Relaxed structures from a DFT study of the fcc Ir(001) / 15.2 O atoms per nm² / fcc Ir(001) junction

They can include metastable forms and reference structures, such as a clean host or a free molecule. Learned potentials proposed many of the starting structures, and made any amorphous part.

The stack (Ir79O9), relaxed in r2SCAN under constraints:
88
Lattice="7.69 0 0 0 7.69 0 0 0 32" pbc="T T F"
Ir 1.922 0 6.5
Ir 5.767 0 6.5
Ir 0 1.922 6.5
Ir 3.845 1.922 6.5
Ir 1.922 3.845 6.5
Ir 5.767 3.845 6.5
Ir 0 5.767 6.5
Ir 3.845 5.767 6.5
Ir 0 0 8.422
Ir 3.845 0 8.422
Ir 1.922 1.922 8.422
Ir 5.767 1.922 8.422
Ir 0 3.845 8.422
Ir 3.845 3.845 8.422
Ir 1.922 5.767 8.422
Ir 5.767 5.767 8.422
Ir 5.768 0 10.346
Ir 0.005 1.917 10.343
Ir 3.845 1.923 10.346
Ir 1.923 3.847 10.342
Ir 5.762 3.85 10.343
Ir 0.002 5.767 10.342
Ir 3.842 5.77 10.34
Ir 1.925 7.687 10.34
Ir 3.85 0.005 12.264
Ir 7.685 0.005 12.304
Ir 1.922 1.923 12.295
Ir 5.773 1.928 12.287
Ir 0 3.844 12.286
Ir 3.851 3.84 12.304
Ir 1.919 5.763 12.263
Ir 5.768 5.767 12.296
Ir 1.913 0.007 14.128
Ir 3.85 5.759 14.129
Ir 5.795 0.01 14.16
Ir 3.854 1.95 14.16
Ir 7.687 1.939 14.168
Ir 1.917 3.81 14.161
Ir 5.785 3.842 14.169
Ir 7.657 5.761 14.161
O 0.003 1.968 16.121
O 5.814 3.847 16.121
Ir 1.845 5.688 16.139
O 1.898 0.04 16.23
Ir 3.95 0.103 16.245
O 5.883 0.076 16.156
O 3.923 2.037 16.155
O 1.936 3.741 16.155
O 3.886 5.741 16.232
O 7.588 5.779 16.155
Ir 6.739 2.893 17.62
Ir 0.929 1.033 17.688
Ir 2.928 2.856 17.683
Ir 4.88 4.772 17.689
Ir 6.703 6.771 17.683
O 1.891 5.734 18.102
Ir 2.908 0.954 19.459
Ir 6.696 0.994 19.483
Ir 4.84 2.847 19.483
Ir 0.974 2.904 19.487
Ir 2.957 4.752 19.481
Ir 6.751 4.816 19.487
Ir 0.908 6.799 19.481
Ir 4.802 6.751 19.46
Ir 0.983 0.958 21.417
Ir 4.814 0.967 21.402
Ir 2.886 2.896 21.411
Ir 6.743 2.895 21.433
Ir 0.968 4.81 21.409
Ir 4.805 4.825 21.416
Ir 2.898 6.739 21.412
Ir 6.744 6.729 21.411
Ir 2.896 0.971 23.328
Ir 6.741 0.971 23.328
Ir 0.973 2.893 23.328
Ir 4.818 2.893 23.328
Ir 2.896 4.816 23.328
Ir 6.741 4.816 23.328
Ir 0.973 6.738 23.328
Ir 4.818 6.738 23.328
Ir 0.973 0.971 25.25
Ir 4.818 0.971 25.25
Ir 2.896 2.893 25.25
Ir 6.741 2.893 25.25
Ir 0.973 4.816 25.25
Ir 4.818 4.816 25.25
Ir 2.896 6.738 25.25
Ir 6.741 6.738 25.25

The stack (Ir78O9), relaxed in r2SCAN under constraints:
87
Lattice="7.69 0 0 0 7.69 0 0 0 32" pbc="T T F"
Ir 1.922 0 6.5
Ir 5.767 0 6.5
Ir 0 1.922 6.5
Ir 3.845 1.922 6.5
Ir 1.922 3.845 6.5
Ir 5.767 3.845 6.5
Ir 0 5.767 6.5
Ir 3.845 5.767 6.5
Ir 0 0 8.422
Ir 3.845 0 8.422
Ir 1.922 1.922 8.422
Ir 5.767 1.922 8.422
Ir 0 3.845 8.422
Ir 3.845 3.845 8.422
Ir 1.922 5.767 8.422
Ir 5.767 5.767 8.422
Ir 1.925 0.001 10.342
Ir 5.77 0.001 10.336
Ir 0 1.92 10.336
Ir 3.848 1.922 10.336
Ir 1.924 3.845 10.341
Ir 5.768 3.842 10.337
Ir 3.845 5.767 10.341
Ir 7.689 5.765 10.342
Ir 1.92 1.934 12.282
Ir 5.775 1.915 12.27
Ir 0.003 3.848 12.285
Ir 3.856 3.834 12.271
Ir 1.933 5.757 12.272
Ir 5.757 5.77 12.282
Ir 0.011 7.679 12.266
Ir 3.842 7.687 12.285
Ir 1.944 0.041 14.147
Ir 7.649 5.747 14.147
Ir 5.753 0.001 14.167
Ir -0.001 1.937 14.167
Ir 3.834 1.921 14.183
Ir 1.938 3.864 14.206
Ir 5.771 3.857 14.183
Ir 3.826 5.751 14.207
O 0.858 6.833 15.543
O 6.635 1.055 15.638
O 1.018 2.832 15.742
O 4.788 2.903 15.655
O 2.911 4.778 15.738
O 4.856 6.671 15.742
O 2.97 0.869 15.807
O 6.822 4.721 15.807
Ir 7.6 0.091 17.054
Ir 2.008 1.849 17.335
Ir 3.907 3.783 17.287
Ir 5.841 5.682 17.335
Ir 0.079 3.713 17.352
Ir 3.977 7.612 17.352
O 1.125 6.564 17.997
Ir 0.085 1.789 19.153
Ir 3.978 1.851 19.157
Ir 2.039 3.74 19.176
Ir 5.839 3.711 19.157
Ir 3.95 5.652 19.176
Ir 5.901 7.605 19.154
Ir 0.036 5.53 19.269
Ir 2.159 7.653 19.27
Ir 2.027 1.812 21.143
Ir 5.88 1.809 21.095
Ir 0.115 3.711 21.135
Ir 3.949 3.741 21.114
Ir 2.037 5.653 21.118
Ir 5.878 5.662 21.143
Ir 0.112 7.578 21.116
Ir 3.979 7.576 21.134
Ir 0.11 1.813 23.04
Ir 3.955 1.813 23.04
Ir 2.032 3.735 23.04
Ir 5.877 3.735 23.04
Ir 0.11 5.658 23.04
Ir 3.955 5.658 23.04
Ir 2.032 7.58 23.04
Ir 5.877 7.58 23.04
Ir 2.032 1.813 24.963
Ir 5.877 1.813 24.963
Ir 0.11 3.735 24.963
Ir 3.955 3.735 24.963
Ir 2.032 5.658 24.963
Ir 5.877 5.658 24.963
Ir 0.11 7.58 24.963
Ir 3.955 7.58 24.963

The stack (Ir80O9), relaxed in r2SCAN under constraints:
89
Lattice="7.69 0 0 0 7.69 0 0 0 32" pbc="T T F"
Ir 1.922 0 6.5
Ir 5.767 0 6.5
Ir 0 1.922 6.5
Ir 3.845 1.922 6.5
Ir 1.922 3.845 6.5
Ir 5.767 3.845 6.5
Ir 0 5.767 6.5
Ir 3.845 5.767 6.5
Ir 0 0 8.422
Ir 3.845 0 8.422
Ir 1.922 1.922 8.422
Ir 5.767 1.922 8.422
Ir 0 3.845 8.422
Ir 3.845 3.845 8.422
Ir 1.922 5.767 8.422
Ir 5.767 5.767 8.422
Ir 5.732 0.005 10.321
Ir 3.88 1.917 10.321
Ir 1.916 3.88 10.321
Ir 0.006 5.733 10.321
Ir 1.921 0.001 10.366
Ir 0.001 1.921 10.366
Ir 5.775 3.837 10.367
Ir 3.838 5.775 10.367
Ir 2.067 2.067 12.155
Ir 7.545 7.545 12.155
Ir 3.838 0.006 12.336
Ir 5.775 1.917 12.336
Ir 0.007 3.838 12.336
Ir 3.871 3.872 12.311
Ir 5.741 5.74 12.311
Ir 1.916 5.774 12.336
O 0.961 0.961 13.327
Ir 3.835 1.924 14.191
Ir 1.925 3.834 14.191
Ir 7.688 5.778 14.191
Ir 5.778 7.688 14.191
Ir 5.733 3.881 14.256
Ir 3.88 5.731 14.256
Ir 7.553 2.06 14.514
Ir 2.06 7.552 14.514
O 0.962 0.961 15.804
O 4.806 4.806 15.791
O 6.594 3.018 15.869
O 3.019 6.594 15.869
O 5.787 0.019 16.166
O 3.826 1.903 16.166
O 1.904 3.826 16.166
O 0.019 5.786 16.166
Ir 4.807 0.961 17.669
Ir 2.888 2.887 17.659
Ir 0.962 4.806 17.668
Ir 4.807 4.806 17.741
Ir 6.725 6.724 17.659
Ir 0.962 0.961 17.763
Ir 6.736 2.875 17.786
Ir 2.877 6.736 17.786
Ir 2.886 0.958 19.597
Ir 6.727 0.964 19.597
Ir 0.959 2.885 19.596
Ir 4.791 2.884 19.603
Ir 2.886 4.789 19.603
Ir 6.728 4.822 19.603
Ir 0.965 6.726 19.596
Ir 4.823 6.727 19.603
Ir 0.962 0.961 21.549
Ir 4.807 0.961 21.534
Ir 2.887 2.886 21.541
Ir 6.73 2.883 21.546
Ir 0.962 4.806 21.534
Ir 4.807 4.806 21.546
Ir 2.884 6.729 21.546
Ir 6.727 6.725 21.541
Ir 2.884 0.961 23.46
Ir 6.729 0.961 23.46
Ir 0.962 2.883 23.46
Ir 4.807 2.883 23.46
Ir 2.884 4.806 23.46
Ir 6.729 4.806 23.46
Ir 0.962 6.728 23.46
Ir 4.807 6.728 23.46
Ir 0.962 0.961 25.383
Ir 4.807 0.961 25.383
Ir 2.884 2.883 25.383
Ir 6.729 2.883 25.383
Ir 0.962 4.806 25.383
Ir 4.807 4.806 25.383
Ir 2.884 6.728 25.383
Ir 6.729 6.728 25.383

One of the parted halves (Ir40O4), relaxed in r2SCAN with the first 16 atoms held:
44
Lattice="7.69 0 0 0 7.69 0 0 0 32" pbc="T T F"
Ir 1.922 0 6.5
Ir 5.767 0 6.5
Ir 0 1.922 6.5
Ir 3.845 1.922 6.5
Ir 1.922 3.845 6.5
Ir 5.767 3.845 6.5
Ir 0 5.767 6.5
Ir 3.845 5.767 6.5
Ir 0 0 8.422
Ir 3.845 0 8.422
Ir 1.922 1.922 8.422
Ir 5.767 1.922 8.422
Ir 0 3.845 8.422
Ir 3.845 3.845 8.422
Ir 1.922 5.767 8.422
Ir 5.767 5.767 8.422
Ir 1.919 0.015 10.342
Ir 0.015 1.918 10.341
Ir 3.859 1.926 10.341
Ir 5.764 3.83 10.342
Ir 1.926 3.86 10.342
Ir 3.83 5.763 10.341
Ir 7.675 5.771 10.341
Ir 5.771 7.675 10.342
Ir 0 0 12.254
Ir 3.845 -0.001 12.313
Ir 1.891 1.891 12.282
Ir 5.736 1.953 12.281
Ir 0 3.845 12.313
Ir 3.845 3.845 12.254
Ir 1.954 5.736 12.281
Ir 5.799 5.798 12.281
Ir 1.964 0.015 14.16
Ir 3.864 1.879 14.161
Ir 0.018 1.964 14.161
Ir 5.808 3.828 14.161
Ir 1.881 3.861 14.16
Ir 7.67 5.725 14.161
Ir 3.826 5.809 14.161
Ir 5.726 7.672 14.161
O 6.699 0.993 15.46
O 2.854 2.851 15.459
O 4.835 4.837 15.461
O 0.989 6.696 15.46

One of the parted halves (Ir39O5), relaxed in r2SCAN with the first 16 atoms held:
44
Lattice="7.69 0 0 0 7.69 0 0 0 32" pbc="T T F"
Ir 0.961 0.962 23.311
Ir 4.806 0.962 23.311
Ir 2.884 2.884 23.311
Ir 6.729 2.884 23.311
Ir 0.961 4.807 23.311
Ir 4.806 4.807 23.311
Ir 2.884 6.729 23.311
Ir 6.729 6.729 23.311
Ir 2.884 0.962 25.234
Ir 6.729 0.962 25.234
Ir 0.961 2.884 25.234
Ir 4.806 2.884 25.234
Ir 2.884 4.807 25.234
Ir 6.729 4.807 25.234
Ir 0.961 6.729 25.234
Ir 4.806 6.729 25.234
O 2.025 3.664 16.348
O 0.656 0.994 16.443
O 7.659 5.794 16.4
O 5 1.049 16.543
O 2.932 6.526 16.47
Ir 4.625 6.938 17.543
Ir 1.143 6.955 17.534
Ir 6.712 0.94 17.634
Ir 0.895 2.753 17.579
Ir 6.665 4.741 17.56
Ir 3.031 4.821 17.551
Ir 4.844 2.819 17.67
Ir 2.882 2.857 19.422
Ir 0.979 4.8 19.396
Ir 4.818 4.801 19.426
Ir 6.716 6.726 19.449
Ir 0.983 0.972 19.49
Ir 4.794 0.956 19.52
Ir 6.745 2.916 19.497
Ir 2.87 6.745 19.492
Ir 6.747 4.82 21.347
Ir 6.734 0.944 21.413
Ir 2.877 0.956 21.437
Ir 0.962 2.891 21.381
Ir 4.787 2.884 21.39
Ir 2.871 4.806 21.39
Ir 0.967 6.728 21.401
Ir 4.812 6.73 21.407

One of the parted halves (Ir39O5), relaxed in r2SCAN with the first 16 atoms held:
44
Lattice="7.69 0 0 0 7.69 0 0 0 32" pbc="T T F"
Ir 1.922 0 6.5
Ir 5.767 0 6.5
Ir 0 1.922 6.5
Ir 3.845 1.922 6.5
Ir 1.922 3.845 6.5
Ir 5.767 3.845 6.5
Ir 0 5.767 6.5
Ir 3.845 5.767 6.5
Ir 0 0 8.422
Ir 3.845 0 8.422
Ir 1.922 1.922 8.422
Ir 5.767 1.922 8.422
Ir 0 3.845 8.422
Ir 3.845 3.845 8.422
Ir 1.922 5.767 8.422
Ir 5.767 5.767 8.422
Ir 1.916 0.006 10.346
Ir 5.76 0.004 10.339
Ir 0 1.922 10.273
Ir 3.839 1.915 10.33
Ir 5.773 3.839 10.339
Ir 1.919 3.851 10.339
Ir 0.008 5.773 10.33
Ir 3.839 5.773 10.418
Ir 0.002 0.019 12.24
Ir 1.903 1.92 12.239
Ir 5.781 1.92 12.223
Ir 0.002 3.831 12.225
Ir 3.844 3.865 12.303
Ir 1.926 5.76 12.304
Ir 5.747 5.768 12.303
Ir 3.85 7.685 12.302
Ir 3.848 1.933 14.101
Ir 7.678 5.764 14.102
Ir 1.722 0.2 14.198
Ir 5.928 0.179 14.182
Ir 1.742 3.683 14.183
Ir 5.89 3.721 14.152
Ir 3.94 5.669 14.206
O 5.537 1.938 15.229
O 7.673 4.074 15.229
O 2.188 1.981 15.263
O 2.905 6.704 15.337
O 7.629 7.424 15.262

One of the parted halves (Ir40O4), relaxed in r2SCAN with the first 16 atoms held:
44
Lattice="7.69 0 0 0 7.69 0 0 0 32" pbc="T T F"
Ir 0.961 0.962 23.311
Ir 4.806 0.962 23.311
Ir 2.884 2.884 23.311
Ir 6.729 2.884 23.311
Ir 0.961 4.807 23.311
Ir 4.806 4.807 23.311
Ir 2.884 6.729 23.311
Ir 6.729 6.729 23.311
Ir 2.884 0.962 25.234
Ir 6.729 0.962 25.234
Ir 0.961 2.884 25.234
Ir 4.806 2.884 25.234
Ir 2.884 4.807 25.234
Ir 6.729 4.807 25.234
Ir 0.961 6.729 25.234
Ir 4.806 6.729 25.234
O 3.952 3.759 16.184
O 1.874 5.887 16.208
O 5.757 7.671 16.248
O 7.671 3.812 16.289
Ir 2.909 4.814 17.488
Ir 6.756 0.978 17.571
Ir 1.001 2.805 17.557
Ir 4.81 2.834 17.572
Ir 6.709 4.83 17.57
Ir 4.782 6.718 17.574
Ir 0.944 6.783 17.571
Ir 2.862 0.978 17.677
Ir 0.932 0.953 19.444
Ir 6.682 2.86 19.448
Ir 4.825 4.84 19.437
Ir 4.794 0.985 19.464
Ir 2.844 2.896 19.453
Ir 0.982 4.807 19.466
Ir 2.926 6.721 19.455
Ir 6.768 6.701 19.455
Ir 2.891 0.957 21.398
Ir 6.733 0.972 21.39
Ir 0.974 2.901 21.395
Ir 4.819 2.88 21.392
Ir 2.872 4.8 21.388
Ir 6.724 4.812 21.389
Ir 0.947 6.726 21.394
Ir 4.791 6.71 21.397

One of the parted halves (Ir40O5), relaxed in r2SCAN with the first 16 atoms held:
45
Lattice="7.69 0 0 0 7.69 0 0 0 32" pbc="T T F"
Ir 1.922 0 6.5
Ir 5.767 0 6.5
Ir 0 1.922 6.5
Ir 3.845 1.922 6.5
Ir 1.922 3.845 6.5
Ir 5.767 3.845 6.5
Ir 0 5.767 6.5
Ir 3.845 5.767 6.5
Ir 0 0 8.422
Ir 3.845 0 8.422
Ir 1.922 1.922 8.422
Ir 5.767 1.922 8.422
Ir 0 3.845 8.422
Ir 3.845 3.845 8.422
Ir 1.922 5.767 8.422
Ir 5.767 5.767 8.422
Ir 1.928 0.006 10.341
Ir 0.006 1.928 10.34
Ir 3.861 1.906 10.337
Ir 5.762 3.84 10.34
Ir 1.906 3.861 10.337
Ir 3.839 5.762 10.341
Ir 7.673 5.785 10.341
Ir 5.784 7.672 10.341
Ir 3.825 0.032 12.288
Ir 1.891 1.892 12.266
Ir 5.736 1.944 12.287
Ir 0.033 3.824 12.288
Ir 3.876 3.875 12.265
Ir 1.943 5.735 12.287
Ir 5.791 5.789 12.271
Ir 7.667 7.669 12.27
Ir 3.857 1.911 14.148
Ir 1.911 3.856 14.148
Ir 1.948 0.032 14.151
Ir 5.746 0.024 14.236
Ir 0.034 1.948 14.153
Ir 5.732 3.819 14.153
Ir 0.022 5.744 14.237
Ir 3.819 5.734 14.152
O 6.8 1.07 15.525
O 2.876 2.875 15.489
O 6.658 4.697 15.524
O 4.698 6.662 15.523
O 1.069 6.797 15.524

One of the parted halves (Ir39O4), relaxed in r2SCAN with the first 16 atoms held:
43
Lattice="7.69 0 0 0 7.69 0 0 0 32" pbc="T T F"
Ir 0.961 0.962 23.311
Ir 4.806 0.962 23.311
Ir 2.884 2.884 23.311
Ir 6.729 2.884 23.311
Ir 0.961 4.807 23.311
Ir 4.806 4.807 23.311
Ir 2.884 6.729 23.311
Ir 6.729 6.729 23.311
Ir 2.884 0.962 25.234
Ir 6.729 0.962 25.234
Ir 0.961 2.884 25.234
Ir 4.806 2.884 25.234
Ir 2.884 4.807 25.234
Ir 6.729 4.807 25.234
Ir 0.961 6.729 25.234
Ir 4.806 6.729 25.234
O 3.809 3.662 16.343
O 5.844 5.802 16.363
O 2.915 6.571 16.509
O 0.724 1.042 16.563
Ir 6.83 4.731 17.539
Ir 2.732 4.829 17.537
Ir 1.152 6.931 17.546
Ir 4.908 2.829 17.578
Ir 4.69 6.838 17.582
Ir 6.719 0.973 17.658
Ir 0.921 2.824 17.667
Ir 4.773 0.979 19.417
Ir 2.883 2.868 19.428
Ir 0.948 4.806 19.426
Ir 6.735 6.733 19.423
Ir 0.996 0.955 19.527
Ir 6.712 2.902 19.497
Ir 4.799 4.811 19.483
Ir 2.9 6.744 19.495
Ir 6.72 0.947 21.406
Ir 2.882 0.958 21.414
Ir 0.985 2.887 21.396
Ir 4.804 2.899 21.37
Ir 2.887 4.808 21.396
Ir 6.73 4.819 21.358
Ir 0.957 6.73 21.421
Ir 4.807 6.722 21.381

One of the parted halves (Ir39O5), relaxed in r2SCAN with the first 16 atoms held:
44
Lattice="7.69 0 0 0 7.69 0 0 0 32" pbc="T T F"
Ir 1.922 0 6.5
Ir 5.767 0 6.5
Ir 0 1.922 6.5
Ir 3.845 1.922 6.5
Ir 1.922 3.845 6.5
Ir 5.767 3.845 6.5
Ir 0 5.767 6.5
Ir 3.845 5.767 6.5
Ir 0 0 8.422
Ir 3.845 0 8.422
Ir 1.922 1.922 8.422
Ir 5.767 1.922 8.422
Ir 0 3.845 8.422
Ir 3.845 3.845 8.422
Ir 1.922 5.767 8.422
Ir 5.767 5.767 8.422
Ir 0.001 1.917 10.346
Ir 3.842 1.928 10.332
Ir 5.76 3.843 10.295
Ir 1.916 3.851 10.345
Ir 7.689 5.748 10.347
Ir 3.838 5.766 10.33
Ir 5.768 7.686 10.318
Ir 1.921 0.008 10.392
Ir 0.003 0.027 12.244
Ir 5.787 1.95 12.22
Ir 3.865 3.843 12.23
Ir 5.78 5.758 12.231
Ir 1.92 1.917 12.341
Ir 7.663 3.856 12.312
Ir 1.917 5.773 12.313
Ir 3.829 7.683 12.279
Ir 7.542 1.878 14.149
Ir 3.99 2.018 14.147
Ir 7.583 5.741 14.112
Ir 5.73 7.686 14.099
Ir 2.094 0.101 14.218
Ir 1.937 3.939 14.151
Ir 4.035 5.569 14.198
O 3.647 3.812 15.225
O 5.765 5.998 15.221
O 5.708 1.662 15.256
O 0.756 2.979 15.399
O 1.042 6.78 15.367

One of the parted halves (Ir40O4), relaxed in r2SCAN with the first 16 atoms held:
44
Lattice="7.69 0 0 0 7.69 0 0 0 32" pbc="T T F"
Ir 0.961 0.962 23.311
Ir 4.806 0.962 23.311
Ir 2.884 2.884 23.311
Ir 6.729 2.884 23.311
Ir 0.961 4.807 23.311
Ir 4.806 4.807 23.311
Ir 2.884 6.729 23.311
Ir 6.729 6.729 23.311
Ir 2.884 0.962 25.234
Ir 6.729 0.962 25.234
Ir 0.961 2.884 25.234
Ir 4.806 2.884 25.234
Ir 2.884 4.807 25.234
Ir 6.729 4.807 25.234
Ir 0.961 6.729 25.234
Ir 4.806 6.729 25.234
O 0.032 0.03 16.275
O 3.876 1.887 16.274
O 1.892 3.874 16.274
O 5.739 5.733 16.274
Ir 2.867 0.915 17.574
Ir 6.71 1.001 17.573
Ir 0.92 2.864 17.573
Ir 4.848 2.897 17.573
Ir 2.903 4.845 17.574
Ir 6.747 4.76 17.573
Ir 1.003 6.709 17.574
Ir 4.766 6.742 17.574
Ir 6.729 2.881 19.422
Ir 2.885 6.725 19.422
Ir 4.839 0.927 19.453
Ir 0.994 0.989 19.453
Ir 2.884 2.881 19.48
Ir 0.93 4.834 19.453
Ir 4.775 4.772 19.453
Ir 6.73 6.726 19.48
Ir 2.87 0.964 21.393
Ir 6.715 0.956 21.393
Ir 0.965 2.867 21.392
Ir 4.803 2.897 21.392
Ir 2.898 4.8 21.393
Ir 6.744 4.809 21.393
Ir 0.958 6.712 21.392
Ir 4.81 6.742 21.393

One of the parted halves (Ir40O4), relaxed in r2SCAN with the first 16 atoms held:
44
Lattice="7.69 0 0 0 7.69 0 0 0 32" pbc="T T F"
Ir 1.922 0 6.5
Ir 5.767 0 6.5
Ir 0 1.922 6.5
Ir 3.845 1.922 6.5
Ir 1.922 3.845 6.5
Ir 5.767 3.845 6.5
Ir 0 5.767 6.5
Ir 3.845 5.767 6.5
Ir 0 0 8.422
Ir 3.845 0 8.422
Ir 1.922 1.922 8.422
Ir 5.767 1.922 8.422
Ir 0 3.845 8.422
Ir 3.845 3.845 8.422
Ir 1.922 5.767 8.422
Ir 5.767 5.767 8.422
Ir 3.83 1.926 10.341
Ir 7.675 1.925 10.34
Ir 1.908 3.842 10.341
Ir 5.753 3.842 10.341
Ir 0.012 5.77 10.34
Ir 3.857 5.77 10.34
Ir 1.935 7.687 10.34
Ir 5.78 7.687 10.34
Ir 1.967 1.948 12.281
Ir 5.812 1.947 12.28
Ir 0.044 3.819 12.281
Ir 3.889 3.82 12.281
Ir 1.874 5.793 12.28
Ir 5.719 5.793 12.281
Ir 3.796 7.664 12.282
Ir 7.642 7.664 12.28
Ir 3.834 1.958 14.16
Ir 7.678 1.958 14.16
Ir 1.911 3.809 14.159
Ir 5.757 3.808 14.16
Ir 0.005 5.803 14.159
Ir 3.85 5.802 14.159
Ir 1.927 7.654 14.159
Ir 5.774 7.654 14.159
O 0.96 0.961 15.475
O 4.8 0.958 15.474
O 2.881 4.807 15.474
O 6.726 4.806 15.474

One of the parted halves (Ir39O5), relaxed in r2SCAN with the first 16 atoms held:
44
Lattice="7.69 0 0 0 7.69 0 0 0 32" pbc="T T F"
Ir 0.961 0.962 23.311
Ir 4.806 0.962 23.311
Ir 2.884 2.884 23.311
Ir 6.729 2.884 23.311
Ir 0.961 4.807 23.311
Ir 4.806 4.807 23.311
Ir 2.884 6.729 23.311
Ir 6.729 6.729 23.311
Ir 2.884 0.962 25.234
Ir 6.729 0.962 25.234
Ir 0.961 2.884 25.234
Ir 4.806 2.884 25.234
Ir 2.884 4.807 25.234
Ir 6.729 4.807 25.234
Ir 0.961 6.729 25.234
Ir 4.806 6.729 25.234
O 3.752 2.126 16.333
O 7.638 1.835 16.361
O 0.727 4.811 16.511
O 5.066 4.862 16.477
O 2.92 6.927 16.509
Ir 6.627 0.79 17.514
Ir 1.159 6.537 17.535
Ir 2.788 0.947 17.583
Ir 0.98 2.986 17.624
Ir 4.851 3.03 17.585
Ir 6.732 4.846 17.633
Ir 4.709 6.583 17.586
Ir 0.956 0.967 19.419
Ir 4.809 0.966 19.394
Ir 2.871 2.914 19.419
Ir 6.701 2.881 19.491
Ir 0.968 4.794 19.502
Ir 4.778 4.787 19.516
Ir 2.885 6.709 19.503
Ir 6.734 6.746 19.455
Ir 6.719 0.964 21.343
Ir 2.875 0.968 21.388
Ir 0.979 2.886 21.387
Ir 4.81 2.884 21.388
Ir 2.885 4.815 21.439
Ir 6.732 4.806 21.415
Ir 0.961 6.735 21.404
Ir 4.8 6.732 21.402

One of the parted halves (Ir39O3), relaxed in r2SCAN with the first 16 atoms held:
42
Lattice="7.69 0 0 0 7.69 0 0 0 32" pbc="T T F"
Ir 1.922 0 6.5
Ir 5.767 0 6.5
Ir 0 1.922 6.5
Ir 3.845 1.922 6.5
Ir 1.922 3.845 6.5
Ir 5.767 3.845 6.5
Ir 0 5.767 6.5
Ir 3.845 5.767 6.5
Ir 0 0 8.422
Ir 3.845 0 8.422
Ir 1.922 1.922 8.422
Ir 5.767 1.922 8.422
Ir 0 3.845 8.422
Ir 3.845 3.845 8.422
Ir 1.922 5.767 8.422
Ir 5.767 5.767 8.422
Ir 5.767 0 10.328
Ir 3.844 1.949 10.329
Ir 7.673 1.945 10.318
Ir 1.924 3.847 10.338
Ir 1.931 7.689 10.339
Ir 5.765 3.848 10.358
Ir 0.005 5.761 10.356
Ir 3.85 5.765 10.369
Ir 1.937 1.937 12.249
Ir 1.929 5.762 12.24
Ir 3.859 7.668 12.245
Ir 7.658 7.678 12.244
Ir 5.785 1.954 12.273
Ir 3.875 3.797 12.307
Ir 7.682 3.834 12.281
Ir 5.766 5.734 12.352
Ir 0.065 1.848 14.032
Ir 1.922 7.68 14.038
Ir 3.843 5.797 14.147
Ir 5.848 7.645 14.141
Ir 3.8 1.871 14.154
Ir 7.677 5.824 14.165
Ir 1.926 3.665 14.266
O 4.982 1.161 15.423
O 0.566 4.595 15.411
O 3.297 4.595 15.433

One of the parted halves (Ir40O6), relaxed in r2SCAN with the first 16 atoms held:
46
Lattice="7.69 0 0 0 7.69 0 0 0 32" pbc="T T F"
Ir 0.961 0.962 23.311
Ir 4.806 0.962 23.311
Ir 2.884 2.884 23.311
Ir 6.729 2.884 23.311
Ir 0.961 4.807 23.311
Ir 4.806 4.807 23.311
Ir 2.884 6.729 23.311
Ir 6.729 6.729 23.311
Ir 2.884 0.962 25.234
Ir 6.729 0.962 25.234
Ir 0.961 2.884 25.234
Ir 4.806 2.884 25.234
Ir 2.884 4.807 25.234
Ir 6.729 4.807 25.234
Ir 0.961 6.729 25.234
Ir 4.806 6.729 25.234
O 1.94 1.938 16.113
O 7.676 7.676 16.112
O 5.687 2.011 16.254
O 7.602 3.925 16.256
O 2.011 5.687 16.254
O 3.927 7.603 16.253
Ir 6.748 0.924 17.515
Ir 2.866 0.998 17.516
Ir 0.999 2.864 17.515
Ir 0.924 6.749 17.514
Ir 4.761 2.951 17.582
Ir 2.95 4.76 17.582
Ir 6.662 4.854 17.582
Ir 4.852 6.663 17.583
Ir 0.961 0.962 19.468
Ir 4.806 0.962 19.458
Ir 2.902 2.903 19.453
Ir 6.756 2.859 19.464
Ir 0.961 4.807 19.457
Ir 4.806 4.806 19.455
Ir 6.71 6.71 19.453
Ir 2.856 6.755 19.464
Ir 2.882 0.948 21.396
Ir 6.731 0.976 21.397
Ir 0.947 2.882 21.397
Ir 4.802 2.869 21.398
Ir 2.869 4.805 21.398
Ir 6.743 4.809 21.398
Ir 0.975 6.732 21.397
Ir 4.81 6.744 21.397
